Relaxed structures: amorphous Si57B31Al12 oxynitride with 57% N

A learned potential made each cell by melting and quenching, and DFT then relaxed it at 0 K.

A cell of the glass, with its volume free (Al5B13N34O26Si25), relaxed in r2SCAN+rVV10:
103
Lattice="10.7597 0 0 0 10.7597 0 0 0 10.7597" pbc="T T T"
O 5.097 2.328 0.337
O 9.858 0.424 0.421
Si 7.643 7.632 0.472
O 9.56 4.705 0.562
B 10.251 3.502 0.733
B 7.292 9.837 0.744
N 2.611 3.117 0.917
Si 4.917 6.687 1.003
N 6.73 0.264 1.132
Al 10.099 9.659 1.084
Si 2.758 4.81 1.17
O 8.349 9.025 1.293
N 4.457 5.126 1.401
Si 4.036 2.515 1.571
N 6.637 6.84 1.552
N 3.652 7.579 1.841
O 10.284 3.008 2.016
O 4.104 1 2.139
N 1.974 5.549 2.47
B 4.935 4.722 2.726
B 2.655 6.773 2.702
O 0.048 9.864 2.732
Al 7.319 0.873 2.77
B 6.969 6.205 2.839
N 4.471 3.399 3.019
B 0.364 2.688 3.07
B 1.221 10.712 3.07
Si 3.43 8.667 3.175
B 10.129 0.351 3.255
N 0.5 1.205 3.295
N 2.469 10.154 3.251
B 0.969 5.163 3.438
Si 3.909 0.256 3.544
N 5.871 5.508 3.514
N 8.787 0.27 3.634
N 4.849 9.567 3.628
O 6.521 1.935 3.791
N 0.834 3.762 3.883
N 8.022 6.375 3.868
N 2.541 7.46 3.933
N 0.329 6.205 4.232
Si 5.155 2.606 4.363
Si 9.49 6.023 4.814
N 4.162 1.274 4.866
B 8.544 10.274 4.853
Si 6.629 6.195 4.977
Si 5.752 9.213 5.038
O 7.236 9.829 4.97
Si 1.727 6.878 5.385
N 5.667 7.57 5.424
O 5.468 3.612 5.562
Si 0.572 4.045 5.611
N 9.666 4.536 5.746
O 9.164 7.196 5.942
N 9.571 9.991 5.863
N 1.783 5.265 6.229
O 0.824 8.032 6.22
N 3.192 7.485 6.298
O 4.916 9.908 6.285
O 0.804 2.578 6.379
O 3.29 3.197 6.448
B 4.6 7.547 6.428
Si 4.325 0.661 6.465
N 7.006 5.477 6.456
Si 10.038 8.429 6.465
Si 5.86 4.358 6.938
Al 8.461 4.531 7.086
O 5.515 1.407 7.242
Si 2.165 2.289 7.253
O 8.07 0.685 7.407
Si 2.97 4.554 7.366
N 2.941 0.764 7.487
Si 9.477 10.587 7.518
O 7.061 3.266 7.584
N 4.599 5.124 7.902
N 4.819 7.729 7.938
Si 2.989 7.894 7.902
Si 6.917 1.651 7.952
N 9.716 8.907 8.11
O 10.489 0.755 8.321
N 2.24 3.418 8.557
O 8.866 4.622 8.736
B 4.851 6.441 8.734
O 2.417 6.651 8.734
O 2.59 9.205 8.717
Si 3.003 0.007 9.082
N 0.094 6.376 9.276
O 6.838 1.385 9.524
Si 10.079 7.911 9.466
Al 5.201 8.756 9.519
B 1.454 6.113 9.562
N 4.609 10.524 9.801
Si 9.488 5.493 9.891
O 1.896 0.687 10.011
Al 0.147 1.12 9.99
N 5.013 6.94 10.088
N 8.667 7.02 10.123
Si 1.725 3.486 10.168
N 0.159 2.915 10.37
N 1.92 5.181 10.522
O 6.769 8.949 10.501
Si 5.696 0.915 10.585
O 0.058 8.632 10.704

A cell of the glass, with its volume free (Al5B13N32O25Si23), relaxed in r2SCAN+rVV10:
98
Lattice="10.358 0 0 0 10.358 0 0 0 10.358" pbc="T T T"
O 10.328 3.21 0.079
B 1.911 5.695 0.142
Si 2.421 0.385 0.231
O 4.172 0.815 0.288
N 6.724 4.699 0.258
N 9.251 5.977 0.304
O 4.795 6.273 0.286
N 2.279 7.115 0.338
Si 8.22 1.359 0.721
B 5.979 5.86 0.824
N 7.288 10.28 0.833
O 2.458 4.745 0.94
Si 1.169 8.202 1.044
N 2.119 1.854 1.062
Si 8.056 5.256 1.288
Si 0.58 2.491 1.393
Si 3.789 1.911 1.51
N 2.09 9.596 1.479
O 7.263 2.348 1.565
O 4.31 3.412 1.581
N 9.762 1.198 1.658
B 3.45 4.504 1.887
N 6.812 6.361 1.855
O 8.242 8.578 2.116
B 7.248 9.518 2.054
O 0.387 7.791 2.443
N 8.753 4.411 2.561
O 0.688 3.513 2.657
N 3.966 0.906 2.896
Al 7.532 3.07 3.127
O 3.629 5.094 3.069
O 6.363 9.747 3.087
Si 2.466 10.304 3.069
B 10.048 4.299 3.222
Si 9.323 8.054 3.185
Si 9.857 0.953 3.353
Al 7.055 6.102 3.605
Si 5.38 0.498 3.824
N 1.132 0.826 3.799
O 6.441 4.352 3.829
N 8.813 1.969 4.135
N 8.672 6.841 4.106
O 9.399 9.531 4.087
O 6.384 1.733 4.241
Al 4.84 4.914 4.314
N 10.28 4.929 4.516
O 5.677 6.677 4.544
N 2.63 9.414 4.576
B 9.177 5.762 4.918
B 3.868 9.2 5.325
N 4.768 0.029 5.362
Si 1.569 0.21 5.361
Si 7.723 1.585 5.353
B 0.77 4.545 5.64
O 4.336 2.872 5.7
Si 9.179 9.542 5.811
O 1.016 3.226 5.852
O 4.092 8.067 6.029
N 4.413 5.235 6.07
N 8.342 5.456 6.103
Si 5.121 6.787 6.11
N 7.906 0.136 6.215
O 0.315 10.029 6.224
Si 4.165 1.358 6.335
O 9.031 8.086 6.423
B 3.895 3.975 6.514
N 2.418 1.17 6.567
O 1.19 5.538 6.555
N 7.558 2.551 6.695
B 1.721 2.725 6.981
Si 8.106 6.894 6.982
Si 7.919 4.105 7.176
N 6.442 7.365 7.171
N 2.83 3.71 7.447
O 4.774 1.295 7.799
Al 7.49 1.04 7.883
Si 2.169 5.239 7.873
B 1.829 0.94 8.033
N 6.577 4.679 8.002
N 0.881 2.009 8.084
N 9.291 4.012 8.264
O 3.356 6.268 8.369
O 9.113 6.702 8.396
Si 6.158 8.369 8.533
N 6.48 10.095 8.781
Al 4.518 0.034 9.005
N 2.426 0.071 8.96
Si 9.884 2.557 8.967
Si 9.864 5.282 9.193
N 4.579 8.499 9.167
B 6.611 4.577 9.28
N 1.174 5.338 9.271
N 8.585 1.519 9.374
Si 3.748 7.146 9.723
N 7.455 8.183 9.723
Si 8.966 7.516 9.957
B 7.172 9.591 9.978
O 10.247 8.458 10.33

A cell of the glass, with its volume free (Al5B13N34O24Si24), relaxed in r2SCAN+rVV10:
100
Lattice="10.5762 0 0 0 10.5762 0 0 0 10.5762" pbc="T T T"
B 5.428 5.258 0.058
O 7.454 3.063 0.415
O 3.053 2.574 0.63
Si 2.028 3.858 0.607
O 9.748 9.473 0.567
O 7.843 0.819 0.956
N 0.881 0.991 1.004
O 3.494 10.496 1.208
B 7.41 2.042 1.29
Si 10.056 8.081 1.347
Si 2.564 1.183 1.385
N 5.265 4.884 1.458
N 2.515 5.318 1.518
Si 4.019 6.209 1.493
N 8.767 6.934 1.581
N 0.776 3.598 1.794
Si 0.449 2.018 2.335
N 6.876 2.393 2.609
N 4.102 7.541 2.57
Al 3.937 9.455 2.573
Si 5.678 3.764 2.723
Si 1.331 4.901 2.714
N 0.124 8.389 2.853
O 8.634 4.534 2.985
Si 9.112 6.034 3.025
N 2.062 1.659 3.103
O 9.719 1.9 3.217
O 0.169 5.847 3.196
N 5.362 10.33 3.285
N 4.597 2.671 3.494
Si 5.756 1.38 3.633
Al 8.41 2.984 3.693
N 2.473 9.807 3.769
O 6.334 4.707 3.872
B 3.661 7.072 3.873
B 2.227 0.559 4.069
B 9.824 8.23 4.085
Si 1.32 8.645 4.105
O 2.056 4.427 4.187
N 8.787 7.227 4.201
N 2.274 7.215 4.353
Al 3.043 2.807 4.463
N 4.214 5.989 4.759
Si 5.994 9.845 4.82
B 7.596 7.664 4.866
O 7.44 9.051 4.878
N 10.517 8.946 5.135
N 6.465 0.883 5.164
Si 5.811 5.49 5.162
Si 2.595 5.75 5.16
O 2.359 1.207 5.36
N 7.964 2.762 5.418
N 6.634 6.877 5.516
O 4.862 9.009 5.635
B 7.656 1.374 5.809
O 3.497 3.433 6.047
N 6.062 4.558 6.628
Al 9.757 9.89 6.574
Si 7.601 3.765 6.688
O 8.825 4.871 6.712
O 2.092 5.674 6.652
Al 5.633 7.865 6.69
N 8.542 0.732 6.762
Si 1.97 0.935 6.998
O 0.483 0.419 7.092
B 3.239 3.337 7.366
B 9.964 4.529 7.371
B 1.259 6.423 7.454
O 2.938 10.314 7.568
O 6.584 8.775 7.728
N 10.348 3.193 7.84
N 2.19 2.425 7.866
N 0.101 5.716 7.904
N 1.496 7.746 7.935
Si 9.146 1.803 8.002
O 4.852 6.65 7.994
Si 5.277 4.963 8.06
N 9.36 8.77 8.072
N 7.765 2.918 8.215
O 3.887 4.154 8.27
B 1.103 3.186 8.49
Si 2.452 9.089 8.527
Si 7.79 8.812 8.728
Si 0.148 8.264 8.907
O 3.792 8.433 9.189
B 4.369 7.21 9.26
N 6.177 4.771 9.506
N 1.147 9.582 9.543
N 9.432 0.987 9.561
Si 7.637 3.862 9.619
Si 0.003 5.341 9.554
N 1.257 4.11 9.673
O 7.64 7.482 9.72
O 7.434 10.09 9.677
N 8.935 4.976 9.969
B 8.212 0.44 10.241
N 10.438 7.076 10.255
Si 0.106 0.077 10.386
N 4.525 6.421 10.422
Si 8.65 6.553 10.524

A cell of the glass, with its volume free (Al5B13N32O25Si23), relaxed in r2SCAN+rVV10:
98
Lattice="10.2591 0 0 0 10.2591 0 0 0 10.2591" pbc="T T T"
N 3.284 3.029 0.004
O 6.278 9.692 0.089
O 3.789 5.511 0.187
Si 4.804 2.167 0.271
O 5.731 3.557 0.258
O 1.049 8.945 0.462
Si 7.671 9.008 0.538
N 3.691 0.311 0.568
O 1.351 1.459 0.635
N 4.358 7.841 0.68
O 7.46 7.488 1.018
Si 2.155 10.247 1.035
Al 8.654 6.252 1.136
N 7.596 4.721 1.208
B 6.231 4.256 1.283
O 9.661 2.678 1.521
O 5.657 1.531 1.574
O 1.518 4.091 1.628
Si 0.971 2.579 1.936
B 4.836 7.897 2.037
N 7.872 9.973 1.965
Si 8.672 3.831 2.13
O 1.538 6.848 2.113
Si 0.879 8.326 2.108
Si 6.256 0.301 2.466
N 5.392 4.429 2.561
Si 1.093 5.343 2.582
N 1.702 9.73 2.58
N 9.629 5.253 2.699
N 5.306 9.146 2.656
N 9.639 8.302 2.946
B 8.872 9.616 2.92
N 4.858 6.934 3.148
B 5.021 5.575 3.344
N 1.501 2.009 3.438
N 8.062 3.205 3.561
B 4.845 3.675 3.644
N 9.186 0.369 3.869
O 1.998 5.065 3.901
Si 1.873 0.414 4.022
N 6.5 0.89 4.113
Si 8.024 1.65 4.104
O 4.5 2.45 4.054
Si 5.504 8.256 4.105
B 10.042 7.793 4.309
O 7.072 7.982 4.445
Al 8.852 4.659 4.524
O 3.29 10.154 4.51
N 4.626 4.795 4.7
O 0.971 8.126 4.833
Al 1.091 2.714 5.147
O 9.301 6.891 5.077
Si 5.392 1.67 5.221
Si 2.853 4.931 5.257
O 10.071 3.818 5.352
N 7.363 5.393 5.392
Si 9.59 0.264 5.521
O 4.838 8.658 5.484
N 1.008 0.64 5.65
Si 7.741 7.045 5.572
O 8.558 1.626 5.751
B 3.87 9.727 5.756
Si 5.991 4.591 5.931
N 6.298 2.893 6.225
N 2.348 3.569 6.17
N 2.75 6.289 6.225
N 4.554 0.746 6.328
O 8.943 9.301 6.287
Al 1.658 7.751 6.439
N 2.874 9.107 6.79
Si 7.598 2.049 7.109
N 7.244 7.562 7.202
N 5.378 5.652 7.254
B 6.27 6.674 7.403
Si 1.446 10.208 7.442
O 7.185 0.611 7.646
B 2.05 3.745 7.577
Si 3.628 5.921 7.611
Al 7.984 9.313 7.781
O 10.25 0.92 7.904
Si 4.292 0.747 7.992
O 8.775 2.807 7.969
B 3.626 8.541 7.982
N 0.788 8.563 7.967
B 10.075 2.285 8.082
N 2.569 0.943 8.338
N 0.996 3.099 8.438
N 2.985 4.552 8.363
N 4.572 9.394 8.53
N 3.516 7.224 8.664
O 5.148 1.705 8.974
Si 2.087 2.159 9.413
Si 10.202 8.254 9.425
N 8.733 9.114 9.463
B 3.363 4.388 9.744
B 3.87 6.834 10.042
O 9.942 6.845 10.241
Si 4.712 9.366 10.213

A cell of the glass, with its volume free (Al5B13N34O26Si25), relaxed in r2SCAN+rVV10:
103
Lattice="10.7948 0 0 0 10.7948 0 0 0 10.7948" pbc="T T T"
O 8.611 5.658 0.087
Si 2.817 8.126 0.086
Si 1.559 5.401 0.241
O 2.787 6.494 0.292
Si 10.654 7.706 0.273
N 1.229 8.685 0.394
N 6.829 8.401 0.632
N 0.731 0.413 0.743
O 4.628 0.432 0.836
O 9.262 8.374 0.756
N 4.183 8.834 0.844
Si 8.241 1.164 0.881
N 0.251 6.235 1.001
N 1.922 3.985 1.256
Si 9.59 5.456 1.388
Si 3.664 3.866 1.473
O 10.029 3.95 1.638
B 4.603 10.129 1.636
O 7.467 2.192 1.877
B 6.699 7.9 1.967
N 9.051 0.077 2.107
O 4.612 2.687 2.14
Si 10.779 0.564 2.279
O 5.929 6.799 2.26
Si 0.644 3.594 2.409
O 4.012 5.123 2.449
Si 6.188 2.728 2.67
O 6.542 4.307 2.725
O 9.04 6.033 2.796
N 0.272 2.085 3.002
Si 5.469 5.482 3.036
N 7.316 8.547 3.05
N 5.08 10.393 3.035
Si 8.558 9.705 3.301
N 0.624 10.388 3.553
O 0.95 4.614 3.74
N 9.796 8.548 3.843
O 6.29 1.916 4.091
Si 9.183 6.962 4.095
B 0.338 9.088 4.072
B 4.256 10.34 4.205
B 1.819 0.082 4.304
Si 6.249 0.291 4.305
B 6.838 7.974 4.326
N 2.92 9.924 4.307
O 5.458 5.451 4.665
Al 0.123 1.826 4.835
O 5.585 8.143 4.827
N 7.798 10.379 4.752
N 7.699 6.954 4.924
O 1.751 1.186 5.073
N 1.186 8.484 5.069
Si 0.435 4.861 5.253
O 10.3 6.302 5.284
B 2.526 8.941 5.291
N 5.051 10.645 5.43
O 10.247 3.592 5.499
Si 6.673 5.811 5.68
N 9.605 1.243 5.929
Si 5.08 9.081 6.108
O 7.495 4.472 6.281
Al 0.038 7.918 6.281
Si 8.675 10.693 6.273
N 3.414 8.561 6.432
Al 8.927 2.853 6.466
O 1.47 4.82 6.5
O 9.628 9.198 6.823
N 6.046 6.399 7.101
N 6.323 8.852 7.249
N 7.847 0.26 7.724
N 1.038 7.403 7.718
Si 2.769 7.691 7.796
N 3.422 6.078 7.933
B 6.123 7.596 7.873
Si 7.359 4.376 8.037
Si 2.24 4.866 7.98
N 8.322 3.042 8.144
O 3.053 3.516 8.371
Si 5.043 5.876 8.372
O 8.256 5.705 8.545
Si 6.952 9.843 8.495
N 5.698 4.3 8.624
Al 9.794 9.119 8.677
B 0.507 6.578 8.778
Al 8.229 1.524 9.092
N 5.578 7.282 9.217
O 4.683 1.747 9.324
Si 4.428 3.314 9.261
N 1.14 5.343 9.27
O 3.019 8.402 9.252
N 10.092 7.156 9.421
N 8.141 9.022 9.429
N 5.534 9.969 9.46
N 0.119 10.308 9.52
B 8.934 6.144 9.626
Si 5.45 0.655 10.251
B 10.568 0.662 10.425
Si 5.442 8.55 10.411
N 7.04 1.087 10.455
N 9.46 1.495 10.495
O 4.171 3.988 10.725
B 0.848 10.011 10.731
B 8.081 8.635 10.79

A cell of the glass, with its volume free (Al5B13N34O24Si24), relaxed in r2SCAN+rVV10:
100
Lattice="10.4504 0 0 0 10.4504 0 0 0 10.4504" pbc="T T T"
B 8.487 0.034 0.056
N 7.715 1.209 0.052
O 4.431 7.638 0.232
Al 2.09 0.441 0.441
Si 7.357 4.55 0.412
O 2.793 2 0.467
N 0.849 3.895 0.497
O 3.372 9.742 0.663
B 3.453 8.411 0.844
Si 8.272 7.241 0.922
O 5.499 2.697 0.957
N 3.462 4.684 1.075
O 0.107 1.485 1.224
Si 2.41 3.371 1.15
O 7.051 8.234 1.173
N 8.494 3.682 1.339
Si 10.108 3.108 1.433
O 6.213 5.116 1.423
O 8.87 9.977 1.35
Al 6.621 1.478 1.579
N 2.431 7.668 1.575
O 1.069 9.755 1.708
Si 2.77 6.008 2.044
Si 10.132 0.167 2.095
B 1.353 8.399 2.137
Si 4.877 4.577 2.194
O 5.619 0.084 2.291
O 8.613 6.584 2.387
Al 6.5 8.96 2.648
O 3.652 1.246 2.862
N 2.178 3.052 2.861
N 1.385 5.618 2.994
N 4.09 5.851 3.048
N 7.619 1.863 3.074
Si 8.353 3.395 3.069
O 0.535 7.941 3.125
B 4.569 0.326 3.23
N 10.067 3.38 3.152
B 0.522 6.596 3.511
O 9.907 0.409 3.649
B 2.782 2.009 3.618
O 5.311 3.697 3.567
Si 1.07 4.05 3.688
N 5.327 8.079 3.689
Si 8.491 6.088 3.937
Si 8.316 0.708 4.079
N 7.718 4.575 4.13
N 7.539 9.671 4.062
Si 4.547 6.735 4.338
O 10.051 6.125 4.418
N 4.455 10.184 4.524
B 5.232 8.989 4.823
Si 6.162 4.267 4.901
O 7.818 7.112 4.93
N 2.543 1.747 5.048
O 1.347 3.89 5.281
Si 7.591 8.637 5.409
O 8.446 1.514 5.514
N 5.486 5.742 5.492
Si 3.423 0.376 5.739
N 3.635 7.397 5.721
B 1.875 2.768 5.871
N 6.402 2.998 6.146
B 2.402 8.064 6.149
N 5.996 8.614 6.08
B 7.567 2.142 6.347
N 8.903 9.037 6.418
N 2.329 9.524 6.422
N 1.169 7.209 6.519
Si 5.223 7.121 6.557
N 4.397 0.969 6.95
Si 9.987 7.864 6.934
N 0.06 0.67 7.271
O 1.756 2.745 7.266
Si 5.608 2.011 7.428
Al 8.825 0.069 7.543
N 7.553 1.544 7.71
O 9.05 6.757 7.716
Si 1.25 9.984 7.722
Si 0.718 1.891 8.208
Si 1.374 6.774 8.227
O 5.304 6.909 8.161
N 0.461 8.497 8.44
Al 3.884 0.578 8.695
O 4.209 9.297 8.661
O 2.843 6.963 8.778
N 1.916 0.589 8.981
N 5.01 2.06 9.042
N 9.935 2.927 9.025
N 0.429 5.493 8.986
Si 4.264 7.769 9.075
Si 8.088 2.341 9.237
Si 9.371 6.35 9.28
N 9.048 9.926 9.336
B 9.872 8.794 9.505
N 6.905 3.563 9.554
B 0.313 4.141 9.62
B 5.708 2.779 10.013
N 8.059 5.93 10.235
N 9.657 7.705 10.393
